Relaxed structures from a DFT study of Sc in place of Al paired with Sc in place of Al at the 180° domain wall on (21-30) in wurtzite AlN

They can include metastable forms and reference structures, such as a clean host or a free molecule. Learned potentials proposed many of the starting structures, and made any amorphous part.

The defect with the wall at one place (Al106N108Sc2), relaxed in r2SCAN+rVV10:
216
Lattice="9.9454 0 0 0 8.2116 0 -0.0002 2.931 27.5021" pbc="T T T"
N 2.642 0.242 0.372
N 7.613 0.243 0.374
Al 4.555 0.253 0.378
Al 9.526 0.253 0.379
N 0.154 1.982 0.71
Al 2.068 1.97 0.712
N 5.127 1.983 0.71
Al 7.04 1.971 0.714
N 2.638 5.53 1.392
Al 4.557 5.531 1.4
N 7.61 5.53 1.394
Al 9.529 5.532 1.4
N 0.168 7.279 1.702
Al 2.053 7.273 1.693
N 5.141 7.279 1.704
Al 7.026 7.274 1.696
N 2.653 2.594 2.376
Al 4.541 2.591 2.374
N 7.624 2.593 2.38
Al 9.513 2.591 2.373
N 0.166 4.341 2.717
Al 2.056 4.347 2.709
N 5.139 4.342 2.719
Al 7.029 4.348 2.713
N 2.648 7.87 3.386
Al 4.543 7.871 3.394
N 7.62 7.87 3.39
Al 9.515 7.871 3.391
N 0.161 1.416 3.722
Al 2.058 1.415 3.721
N 5.135 1.416 3.726
Al 7.03 1.415 3.728
N 2.649 4.934 4.401
Al 4.544 4.933 4.408
N 7.621 4.934 4.407
Al 9.516 4.933 4.406
N 0.162 6.69 4.733
Al 2.06 6.691 4.732
N 5.135 6.691 4.739
Al 7.032 6.693 4.738
N 2.65 2.007 5.403
Al 4.546 2.004 5.414
N 7.621 2.005 5.416
Al 9.516 2.004 5.408
Al 2.059 3.762 5.749
N 0.162 3.76 5.753
N 5.135 3.761 5.758
Al 7.032 3.762 5.757
N 2.65 7.28 6.42
Al 4.546 7.28 6.43
N 7.621 7.28 6.429
Al 9.517 7.278 6.421
N 0.162 0.825 6.747
Al 2.059 0.827 6.74
N 5.138 0.827 6.76
Al 7.032 0.827 6.762
Al 4.546 4.35 7.449
Al 9.52 4.349 7.444
N 2.648 4.352 7.439
N 7.622 4.351 7.45
N 0.163 6.109 7.771
Al 2.059 6.11 7.771
N 5.133 6.109 7.785
Al 7.029 6.109 7.781
N 2.655 1.417 8.411
Al 4.548 1.418 8.447
Al 9.517 1.416 8.43
N 7.622 1.415 8.451
N 0.163 3.163 8.787
Al 2.062 3.162 8.775
N 5.135 3.174 8.799
Al 7.028 3.17 8.793
N 2.651 6.703 9.468
Al 4.546 6.697 9.483
N 7.624 6.701 9.473
Al 9.513 6.697 9.463
N 0.17 8.458 9.773
Al 2.061 8.471 9.762
N 5.148 8.454 9.798
Al 7.032 8.456 9.807
N 2.661 3.761 10.455
Al 4.543 3.773 10.495
N 7.624 3.755 10.489
Al 9.507 3.751 10.479
N 0.135 5.49 10.757
Al 2.052 5.479 10.754
N 5.131 5.519 10.811
Al 7.051 5.507 10.797
N 2.681 9.145 11.368
Al 9.529 9.081 11.433
Al 4.583 9.09 11.465
N 7.616 9.068 11.481
N 0.159 2.598 11.838
Al 2.078 2.612 11.811
N 5.131 2.607 11.835
Al 7.041 2.586 11.832
Al 0.229 6.042 12.543
N 2.128 5.921 12.553
Al 5.241 6.116 12.594
N 7.158 6.091 12.587
N 9.674 7.802 12.776
Sc 2.632 7.836 12.92
Al 7.718 7.83 12.889
N 4.748 7.88 12.91
N 2.182 3.131 13.634
Al 0.258 3.211 13.629
Al 5.222 3.187 13.623
N 7.132 3.187 13.613
Al 2.755 4.879 13.941
N 4.641 4.939 13.938
Al 7.725 4.925 13.937
N 9.608 4.954 13.947
N 7.225 8.447 14.622
Al 5.276 8.454 14.614
Sc 0.136 8.455 14.671
N 2.181 8.487 14.79
Al 2.774 2.01 15.009
N 4.676 2 14.97
Al 7.695 2.051 14.974
N 9.559 2.173 15.012
N 2.167 5.508 15.643
Al 5.233 5.507 15.644
N 7.121 5.49 15.64
Al 0.262 5.478 15.676
Al 7.691 7.235 16.031
Al 2.771 7.262 16.041
N 4.679 7.277 15.984
N 9.558 7.155 16.139
Al 0.27 2.607 16.704
N 2.167 2.6 16.695
Al 5.232 2.585 16.68
N 7.118 2.582 16.684
N 4.643 4.347 17.006
Al 7.723 4.338 17.013
N 9.618 4.338 17.047
Al 2.749 4.352 17.021
Al 0.266 7.833 17.743
N 2.166 7.848 17.726
Al 5.231 7.862 17.695
N 7.118 7.861 17.705
Al 2.744 9.618 18.035
N 4.639 9.62 18.025
Al 7.721 9.616 18.025
N 9.623 9.607 18.027
Al 0.261 4.933 18.726
N 2.16 4.933 18.714
Al 5.236 4.929 18.701
N 7.132 4.93 18.702
N 4.647 6.685 19.046
Al 2.753 6.682 19.07
Al 7.721 6.686 19.054
N 9.615 6.68 19.093
Al 0.261 10.204 19.725
N 2.158 10.206 19.726
Al 5.236 10.206 19.716
N 7.134 10.206 19.717
N 9.618 3.748 20.064
Al 2.749 3.752 20.058
N 4.647 3.753 20.051
Al 7.722 3.753 20.054
Al 5.236 7.274 20.736
N 7.13 7.276 20.741
Al 0.265 7.274 20.762
N 2.162 7.276 20.752
Al 2.75 9.034 21.076
N 4.647 9.034 21.069
Al 7.721 9.033 21.072
N 9.618 9.034 21.078
N 2.16 4.342 21.747
Al 5.236 4.34 21.743
N 7.132 4.342 21.744
Al 0.263 4.339 21.752
Al 2.752 6.098 22.093
N 4.647 6.097 22.084
Al 7.722 6.099 22.087
N 9.618 6.094 22.099
Al 0.263 9.622 22.767
N 2.16 9.623 22.765
Al 5.235 9.621 22.761
N 7.133 9.622 22.762
Al 2.752 3.169 23.095
N 4.647 3.169 23.093
Al 7.724 3.169 23.093
N 9.619 3.168 23.1
Al 0.264 6.687 23.78
N 2.161 6.686 23.779
Al 5.237 6.688 23.772
N 7.133 6.686 23.775
Al 2.752 8.443 24.108
N 4.648 8.444 24.11
Al 7.725 8.443 24.107
N 9.62 8.444 24.114
Al 0.266 3.755 24.791
N 2.156 3.761 24.783
Al 5.239 3.755 24.787
N 7.129 3.761 24.782
Al 2.755 5.511 25.128
N 4.644 5.509 25.12
Al 7.727 5.512 25.126
N 9.615 5.508 25.125
Al 0.269 9.04 25.807
N 2.154 9.035 25.797
Al 5.242 9.04 25.804
N 7.127 9.035 25.797
Al 2.739 10.782 26.1
N 4.658 10.784 26.107
Al 7.711 10.783 26.1
N 9.63 10.784 26.109
Al 0.254 6.132 26.789
N 2.168 6.12 26.79
Al 5.227 6.131 26.786
N 7.141 6.12 26.79
Al 2.741 7.849 27.122
Al 7.713 7.849 27.122
N 4.654 7.86 27.127
N 9.626 7.86 27.128

The defect with the wall at one place (Al106N108Sc2), relaxed in r2SCAN+rVV10:
216
Lattice="9.9454 0 0 0 8.2116 0 -0.0002 2.931 27.5021" pbc="T T T"
N 2.641 0.242 0.373
N 7.613 0.242 0.374
Al 4.554 0.252 0.378
Al 9.526 0.253 0.379
N 0.154 1.981 0.71
Al 2.068 1.97 0.712
N 5.127 1.981 0.71
Al 7.04 1.971 0.714
N 2.639 5.53 1.391
Al 4.557 5.531 1.4
N 7.611 5.53 1.393
Al 9.529 5.531 1.4
N 0.169 7.278 1.702
Al 2.054 7.273 1.694
N 5.142 7.278 1.703
Al 7.026 7.273 1.696
N 2.654 2.594 2.375
Al 4.543 2.59 2.374
N 7.626 2.593 2.38
Al 9.514 2.59 2.372
N 0.168 4.341 2.716
Al 2.058 4.347 2.708
N 5.141 4.341 2.717
Al 7.03 4.347 2.712
N 2.65 7.869 3.386
Al 4.545 7.87 3.393
N 7.623 7.869 3.39
Al 9.518 7.87 3.392
N 0.164 1.415 3.721
Al 2.061 1.415 3.72
N 5.138 1.415 3.725
Al 7.033 1.414 3.728
N 2.653 4.934 4.399
Al 4.547 4.932 4.406
N 7.624 4.933 4.405
Al 9.519 4.933 4.404
N 0.166 6.69 4.734
Al 2.064 6.691 4.732
N 5.139 6.691 4.738
Al 7.036 6.692 4.738
N 2.654 2.007 5.401
Al 4.55 2.002 5.413
N 7.625 2.004 5.415
Al 9.521 2.004 5.407
Al 2.064 3.762 5.747
N 0.167 3.76 5.75
N 5.14 3.759 5.754
Al 7.036 3.761 5.755
N 2.655 7.279 6.421
Al 4.552 7.279 6.428
N 7.627 7.28 6.43
Al 9.523 7.279 6.423
N 0.167 0.826 6.748
Al 2.063 0.827 6.739
N 5.144 0.826 6.759
Al 7.038 0.827 6.762
Al 4.552 4.347 7.444
N 7.628 4.349 7.445
Al 9.525 4.349 7.44
N 2.656 4.353 7.433
N 0.172 6.107 7.773
Al 2.068 6.109 7.774
N 5.141 6.106 7.782
Al 7.039 6.107 7.782
N 2.66 1.421 8.408
Al 4.555 1.414 8.447
Al 9.524 1.419 8.433
N 7.629 1.418 8.452
N 0.17 3.171 8.783
Al 2.067 3.168 8.77
N 5.143 3.172 8.794
Al 7.037 3.174 8.793
N 2.654 6.704 9.47
Al 4.555 6.695 9.473
N 7.637 6.693 9.473
Al 9.532 6.697 9.462
N 5.162 8.449 9.797
N 0.167 8.464 9.775
Al 2.066 8.476 9.758
Al 7.049 8.45 9.799
N 2.659 3.768 10.446
Al 4.547 3.76 10.486
N 7.636 3.761 10.485
Al 9.523 3.751 10.478
N 0.166 5.5 10.802
Al 2.058 5.496 10.799
N 5.162 5.512 10.815
Al 7.044 5.515 10.822
N 2.725 9.158 11.359
N 7.618 9.043 11.508
Al 4.585 9.081 11.47
Al 9.522 9.054 11.471
N 0.153 2.592 11.829
Al 2.079 2.616 11.797
N 5.144 2.603 11.83
Al 7.057 2.592 11.824
N 2.703 5.936 12.47
Al 4.599 6.064 12.507
N 7.591 6.117 12.51
Al 9.525 6.12 12.468
N 0.164 7.835 12.72
Al 7.037 7.855 12.841
Sc 2.259 7.858 12.851
N 5.066 7.866 12.868
N 2.171 3.136 13.621
Al 0.254 3.226 13.614
Al 5.232 3.175 13.623
N 7.136 3.185 13.608
N 9.632 4.965 13.949
Al 2.763 4.857 13.974
N 4.678 4.901 13.984
Al 7.712 4.916 13.962
N 7.209 8.45 14.643
Sc 0.052 8.45 14.658
Al 5.228 8.454 14.67
N 2.156 8.484 14.788
Al 2.747 2.002 15
N 4.653 1.996 14.971
Al 7.688 2.053 14.975
N 9.55 2.185 15.003
N 2.159 5.506 15.644
N 7.115 5.494 15.648
Al 0.258 5.479 15.67
Al 5.233 5.502 15.655
Al 7.681 7.234 16.039
Al 2.743 7.265 16.033
N 4.653 7.266 15.998
N 9.545 7.148 16.147
Al 0.261 2.607 16.698
N 2.158 2.601 16.692
Al 5.218 2.587 16.683
N 7.106 2.584 16.683
N 4.635 4.345 17.017
Al 7.719 4.337 17.019
N 9.612 4.337 17.047
Al 2.741 4.35 17.026
Al 0.255 7.833 17.744
N 2.154 7.846 17.727
Al 5.216 7.859 17.705
N 7.103 7.86 17.71
Al 2.732 9.617 18.033
N 4.628 9.618 18.026
Al 7.71 9.617 18.026
N 9.612 9.608 18.024
Al 0.252 4.934 18.725
N 2.15 4.932 18.716
Al 5.228 4.928 18.708
N 7.124 4.93 18.706
Al 2.743 6.682 19.07
N 4.636 6.682 19.053
Al 7.713 6.686 19.058
N 9.606 6.68 19.095
Al 0.252 10.203 19.723
N 2.149 10.206 19.724
Al 5.226 10.205 19.718
N 7.125 10.206 19.718
N 9.61 3.748 20.064
Al 2.741 3.751 20.059
N 4.638 3.751 20.055
Al 7.714 3.753 20.057
Al 5.228 7.274 20.74
N 7.122 7.275 20.744
Al 0.257 7.274 20.763
N 2.154 7.275 20.754
Al 2.742 9.034 21.076
N 4.639 9.033 21.071
Al 7.714 9.033 21.073
N 9.611 9.034 21.078
N 2.153 4.341 21.749
Al 5.229 4.34 21.746
N 7.126 4.342 21.745
Al 0.256 4.339 21.752
Al 2.745 6.097 22.094
N 4.64 6.096 22.087
Al 7.716 6.098 22.089
N 9.611 6.094 22.1
Al 0.257 9.622 22.767
N 2.155 9.623 22.765
Al 5.229 9.621 22.762
N 7.127 9.622 22.763
Al 2.746 3.169 23.095
N 4.641 3.168 23.096
Al 7.718 3.169 23.094
N 9.613 3.168 23.101
Al 0.26 6.686 23.781
N 2.156 6.686 23.78
Al 5.232 6.687 23.773
N 7.128 6.686 23.777
Al 2.748 8.443 24.108
N 4.643 8.444 24.11
Al 7.72 8.443 24.107
N 9.616 8.444 24.113
Al 0.262 3.754 24.791
N 2.152 3.76 24.784
Al 5.235 3.754 24.788
N 7.125 3.76 24.783
Al 2.752 5.511 25.128
N 4.64 5.508 25.121
Al 7.723 5.511 25.127
N 9.612 5.508 25.126
Al 0.266 9.04 25.806
N 2.151 9.035 25.798
Al 5.239 9.04 25.804
N 7.124 9.035 25.797
Al 2.736 10.782 26.1
N 4.655 10.783 26.107
Al 7.708 10.782 26.101
N 9.627 10.783 26.109
Al 0.252 6.131 26.788
N 2.166 6.12 26.791
Al 5.226 6.13 26.787
N 7.139 6.12 26.791
Al 2.74 7.849 27.121
Al 7.711 7.849 27.122
N 4.653 7.859 27.126
N 9.624 7.859 27.127

The defect with the wall at one place (Al106N108Sc2), relaxed in r2SCAN+rVV10:
216
Lattice="9.9454 0 0 0 8.2116 0 -0.0002 2.931 27.5021" pbc="T T T"
N 2.646 0.242 0.375
N 7.617 0.242 0.376
Al 4.559 0.252 0.38
Al 9.53 0.252 0.381
N 0.159 1.981 0.712
Al 2.072 1.97 0.713
N 5.131 1.981 0.711
Al 7.045 1.971 0.715
N 2.643 5.53 1.393
Al 4.562 5.53 1.401
N 7.615 5.53 1.395
Al 9.534 5.531 1.402
N 0.173 7.278 1.704
Al 2.058 7.273 1.696
N 5.146 7.278 1.705
Al 7.031 7.273 1.698
N 2.659 2.594 2.376
Al 4.547 2.59 2.375
N 7.63 2.593 2.381
Al 9.518 2.59 2.374
N 0.172 4.341 2.718
Al 2.062 4.346 2.711
N 5.145 4.341 2.719
Al 7.035 4.347 2.714
N 2.654 7.869 3.389
Al 4.55 7.87 3.395
N 7.627 7.869 3.392
Al 9.522 7.87 3.394
N 0.169 1.415 3.722
Al 2.065 1.415 3.721
N 5.142 1.415 3.725
Al 7.038 1.414 3.729
N 2.657 4.933 4.402
Al 4.552 4.932 4.408
N 7.629 4.933 4.406
Al 9.524 4.932 4.407
N 0.17 6.69 4.737
Al 2.068 6.69 4.735
N 5.143 6.69 4.739
Al 7.041 6.692 4.74
N 2.659 2.007 5.402
Al 4.554 2.002 5.413
N 7.63 2.005 5.415
Al 9.525 2.004 5.408
Al 2.069 3.762 5.75
N 0.171 3.759 5.753
N 5.144 3.759 5.757
Al 7.041 3.761 5.756
N 2.659 7.279 6.424
Al 4.556 7.279 6.429
N 7.631 7.279 6.431
Al 9.528 7.278 6.426
N 0.171 0.826 6.748
Al 2.067 0.827 6.739
N 5.148 0.825 6.758
Al 7.042 0.827 6.762
Al 4.556 4.348 7.446
N 7.632 4.35 7.447
Al 9.529 4.349 7.443
N 2.66 4.353 7.438
N 0.176 6.107 7.778
Al 2.073 6.109 7.779
N 5.145 6.107 7.784
Al 7.044 6.107 7.784
N 2.664 1.421 8.407
Al 4.557 1.415 8.444
N 7.634 1.419 8.45
Al 9.527 1.419 8.432
N 0.174 3.169 8.786
Al 2.073 3.168 8.777
N 5.146 3.171 8.797
Al 7.042 3.173 8.794
N 2.658 6.705 9.478
Al 4.561 6.696 9.477
N 7.642 6.694 9.476
Al 9.539 6.696 9.47
N 0.171 8.466 9.775
Al 2.069 8.479 9.759
N 5.167 8.452 9.793
Al 7.054 8.453 9.797
N 2.658 3.764 10.455
Al 4.551 3.764 10.483
N 7.635 3.755 10.485
Al 9.529 3.75 10.476
N 0.167 5.5 10.811
Al 2.064 5.494 10.804
N 5.165 5.516 10.819
Al 7.053 5.514 10.82
N 2.726 9.165 11.356
N 7.617 9.047 11.504
Al 9.527 9.047 11.47
Al 4.589 9.078 11.463
Al 2.067 2.622 11.833
Al 7.037 2.599 11.847
N 0.166 2.595 11.858
N 5.155 2.607 11.854
N 2.72 5.917 12.499
Al 4.582 6.048 12.527
N 7.617 6.105 12.532
Al 9.523 6.099 12.502
N 0.169 7.828 12.714
Sc 2.273 7.863 12.844
Al 7.041 7.858 12.833
N 5.062 7.863 12.86
Al 4.557 3.185 13.54
N 7.593 3.2 13.518
Al 9.507 3.244 13.529
N 2.639 3.137 13.553
Al 2.071 4.875 13.889
N 5.134 4.916 13.894
Al 7.038 4.926 13.88
N 0.155 4.965 13.881
N 7.204 8.447 14.634
Sc 0.065 8.454 14.651
Al 5.234 8.458 14.661
N 2.161 8.478 14.782
Al 2.745 1.982 15.034
N 4.679 1.984 14.992
Al 7.672 2.037 14.995
N 9.568 2.165 15.032
Al 0.246 5.485 15.705
N 2.172 5.509 15.672
Al 5.213 5.509 15.678
N 7.126 5.498 15.672
Al 7.686 7.231 16.032
Al 2.748 7.259 16.031
N 4.652 7.27 15.993
N 9.545 7.155 16.143
Al 0.267 2.605 16.703
N 2.159 2.601 16.7
Al 5.226 2.586 16.68
N 7.108 2.589 16.686
N 4.634 4.341 17.016
Al 7.724 4.341 17.016
Al 2.747 4.35 17.024
N 9.612 4.333 17.056
Al 0.259 7.837 17.744
N 2.158 7.848 17.726
Al 5.221 7.863 17.703
N 7.108 7.864 17.705
Al 2.738 9.616 18.04
N 4.633 9.62 18.029
Al 7.716 9.617 18.029
N 9.616 9.609 18.032
Al 0.258 4.933 18.732
N 2.155 4.93 18.719
Al 5.233 4.927 18.709
N 7.127 4.929 18.707
N 4.641 6.683 19.05
Al 2.746 6.682 19.069
Al 7.716 6.687 19.055
N 9.61 6.681 19.094
Al 0.257 10.204 19.728
N 2.153 10.206 19.729
Al 5.231 10.205 19.72
N 7.129 10.207 19.72
N 9.614 3.748 20.069
Al 2.745 3.752 20.062
N 4.643 3.752 20.057
Al 7.719 3.754 20.058
Al 5.233 7.274 20.739
N 7.126 7.276 20.743
Al 0.262 7.274 20.763
N 2.158 7.275 20.754
Al 2.747 9.034 21.079
N 4.644 9.033 21.072
Al 7.719 9.033 21.074
N 9.615 9.033 21.081
Al 5.234 4.34 21.747
N 7.13 4.342 21.748
Al 0.261 4.339 21.756
N 2.158 4.342 21.752
Al 2.75 6.097 22.095
N 4.645 6.097 22.087
Al 7.72 6.099 22.089
N 9.616 6.094 22.101
Al 0.261 9.622 22.77
N 2.159 9.623 22.768
Al 5.234 9.62 22.764
N 7.132 9.622 22.764
Al 2.751 3.168 23.098
N 4.646 3.168 23.097
Al 7.723 3.169 23.096
N 9.618 3.167 23.103
Al 0.264 6.687 23.782
N 2.161 6.686 23.781
Al 5.237 6.687 23.774
N 7.133 6.686 23.777
Al 2.753 8.443 24.11
N 4.648 8.444 24.112
Al 7.725 8.443 24.108
N 9.62 8.444 24.116
Al 0.267 3.754 24.794
N 2.157 3.76 24.786
Al 5.24 3.754 24.79
N 7.13 3.76 24.785
Al 2.756 5.511 25.13
N 4.645 5.508 25.122
Al 7.728 5.511 25.128
N 9.616 5.508 25.127
Al 0.271 9.04 25.808
N 2.156 9.035 25.8
Al 5.244 9.04 25.806
N 7.129 9.035 25.799
Al 2.741 10.782 26.102
N 4.66 10.783 26.109
Al 7.713 10.782 26.102
N 9.632 10.783 26.111
Al 0.257 6.131 26.79
N 2.171 6.12 26.792
Al 5.23 6.13 26.788
N 7.144 6.12 26.792
Al 2.744 7.848 27.123
Al 7.716 7.849 27.124
N 4.657 7.859 27.128
N 9.629 7.859 27.129

The defect with the wall at one place (Al106N108Sc2), relaxed in r2SCAN+rVV10:
216
Lattice="9.9454 0 0 0 8.2116 0 -0.0002 2.931 27.5021" pbc="T T T"
N 2.644 0.242 0.374
N 7.616 0.242 0.375
Al 4.558 0.252 0.38
Al 9.53 0.252 0.38
N 0.157 1.982 0.712
Al 2.071 1.97 0.713
N 5.13 1.982 0.712
Al 7.043 1.97 0.716
N 2.641 5.529 1.393
Al 4.56 5.53 1.402
N 7.613 5.529 1.395
Al 9.532 5.531 1.402
N 0.171 7.278 1.704
Al 2.056 7.272 1.695
N 5.144 7.278 1.705
Al 7.029 7.273 1.698
N 2.656 2.593 2.377
Al 4.544 2.59 2.376
N 7.627 2.592 2.382
Al 9.516 2.59 2.374
N 0.169 4.341 2.719
Al 2.059 4.346 2.711
N 5.142 4.341 2.72
Al 7.032 4.347 2.715
N 2.651 7.869 3.388
Al 4.546 7.87 3.396
N 7.623 7.869 3.392
Al 9.518 7.87 3.394
N 0.165 1.415 3.724
Al 2.061 1.415 3.722
N 5.138 1.415 3.727
Al 7.034 1.414 3.731
N 2.652 4.933 4.402
Al 4.547 4.932 4.41
N 7.624 4.933 4.409
Al 9.519 4.932 4.408
N 0.165 6.69 4.737
Al 2.063 6.691 4.735
N 5.138 6.69 4.74
Al 7.035 6.692 4.741
N 2.653 2.007 5.404
Al 4.549 2.002 5.415
N 7.624 2.004 5.418
Al 9.519 2.004 5.41
N 0.165 3.759 5.755
Al 2.063 3.762 5.751
N 5.138 3.759 5.758
Al 7.035 3.761 5.759
N 2.653 7.279 6.424
Al 4.549 7.279 6.43
N 7.624 7.279 6.433
Al 9.521 7.279 6.426
Al 2.061 0.827 6.741
N 0.164 0.826 6.75
N 5.141 0.826 6.761
Al 7.035 0.827 6.766
Al 4.549 4.348 7.448
Al 9.521 4.349 7.444
N 2.653 4.353 7.438
N 7.624 4.348 7.451
N 0.168 6.106 7.777
Al 2.064 6.109 7.777
N 5.137 6.107 7.785
Al 7.035 6.107 7.786
N 2.656 1.422 8.409
Al 4.55 1.415 8.448
Al 9.517 1.419 8.433
N 7.624 1.416 8.456
N 0.166 3.169 8.788
Al 2.064 3.168 8.777
N 5.139 3.171 8.8
Al 7.034 3.172 8.801
N 2.647 6.705 9.475
Al 4.55 6.697 9.476
N 7.631 6.693 9.476
Al 9.527 6.695 9.467
N 0.16 8.465 9.776
Al 2.06 8.48 9.759
N 5.153 8.452 9.797
Al 7.039 8.451 9.807
Al 9.521 3.75 10.481
N 2.653 3.764 10.454
Al 4.548 3.763 10.489
N 7.627 3.755 10.495
N 0.158 5.501 10.807
Al 2.056 5.494 10.799
N 5.152 5.519 10.817
Al 7.038 5.516 10.822
N 2.713 9.159 11.362
N 7.592 9.036 11.516
Al 4.58 9.078 11.471
Al 9.5 9.051 11.461
Al 2.063 2.623 11.826
N 0.158 2.593 11.859
N 5.15 2.611 11.861
Al 7.038 2.594 11.858
N 2.712 5.928 12.49
Al 4.576 6.051 12.527
N 7.595 6.1 12.531
Al 9.497 6.09 12.493
N 0.145 7.825 12.712
Sc 2.192 7.858 12.831
N 5.046 7.866 12.879
Al 6.995 7.859 12.887
N 2.663 3.148 13.555
Al 4.546 3.177 13.564
N 7.629 3.163 13.563
Al 9.515 3.222 13.56
Al 2.066 4.89 13.873
N 5.139 4.914 13.889
Al 7.049 4.915 13.879
N 0.143 4.97 13.867
N 7.523 8.434 14.592
Al 4.553 8.483 14.612
Sc 9.638 8.477 14.582
N 2.598 8.512 14.725
N 5.112 2.011 14.915
Al 7.029 1.987 14.908
N 0.197 2.18 14.948
Al 2.096 2.059 14.959
Al 0.247 5.489 15.69
N 2.167 5.503 15.664
Al 5.23 5.515 15.669
N 7.14 5.493 15.667
N 4.656 7.245 16.022
Al 7.687 7.222 16.037
Al 2.742 7.232 16.067
N 9.59 7.167 16.134
Al 0.274 2.622 16.747
N 2.19 2.612 16.745
Al 5.22 2.594 16.705
N 7.139 2.583 16.691
N 4.646 4.347 17.013
Al 7.728 4.328 17.006
N 9.61 4.341 17.046
Al 2.763 4.351 17.022
Al 0.264 7.842 17.739
N 2.155 7.855 17.728
Al 5.239 7.857 17.694
N 7.122 7.859 17.704
Al 2.757 9.616 18.038
N 4.646 9.612 18.028
Al 7.724 9.616 18.018
N 9.619 9.61 18.034
Al 0.263 4.939 18.726
N 2.162 4.938 18.714
Al 5.242 4.932 18.708
N 7.135 4.928 18.702
Al 2.754 6.686 19.071
N 4.648 6.686 19.05
Al 7.723 6.683 19.054
N 9.616 6.684 19.091
Al 0.266 10.203 19.73
N 2.162 10.204 19.73
Al 5.241 10.204 19.72
N 7.137 10.203 19.716
N 9.622 3.75 20.062
Al 2.75 3.753 20.057
N 4.649 3.751 20.051
Al 7.724 3.752 20.053
Al 5.239 7.274 20.739
N 7.132 7.274 20.741
Al 0.266 7.274 20.761
N 2.163 7.277 20.754
Al 2.753 9.035 21.079
N 4.65 9.033 21.072
Al 7.724 9.033 21.072
N 9.62 9.033 21.081
N 2.163 4.342 21.748
Al 5.238 4.339 21.744
N 7.135 4.341 21.744
Al 0.265 4.34 21.752
Al 2.754 6.097 22.093
N 4.649 6.096 22.085
Al 7.724 6.098 22.087
N 9.62 6.094 22.098
Al 0.265 9.622 22.769
N 2.163 9.623 22.768
Al 5.238 9.62 22.763
N 7.135 9.622 22.763
Al 2.754 3.169 23.095
N 4.649 3.168 23.095
Al 7.726 3.168 23.093
N 9.621 3.168 23.1
Al 0.267 6.686 23.78
N 2.163 6.686 23.779
Al 5.239 6.687 23.773
N 7.135 6.686 23.776
Al 2.755 8.442 24.11
N 4.65 8.443 24.111
Al 7.727 8.442 24.107
N 9.622 8.443 24.115
Al 0.268 3.754 24.792
N 2.159 3.76 24.785
Al 5.241 3.754 24.788
N 7.131 3.76 24.783
Al 2.757 5.511 25.129
N 4.646 5.508 25.121
Al 7.729 5.511 25.127
N 9.617 5.508 25.126
Al 0.271 9.04 25.808
N 2.156 9.034 25.799
Al 5.245 9.039 25.805
N 7.129 9.034 25.798
Al 2.741 10.782 26.101
N 4.66 10.783 26.108
Al 7.713 10.782 26.101
N 9.632 10.783 26.11
Al 0.257 6.131 26.789
N 2.171 6.119 26.791
Al 5.23 6.13 26.788
N 7.143 6.119 26.792
Al 2.744 7.848 27.123
Al 7.715 7.849 27.124
N 4.657 7.859 27.128
N 9.628 7.859 27.129
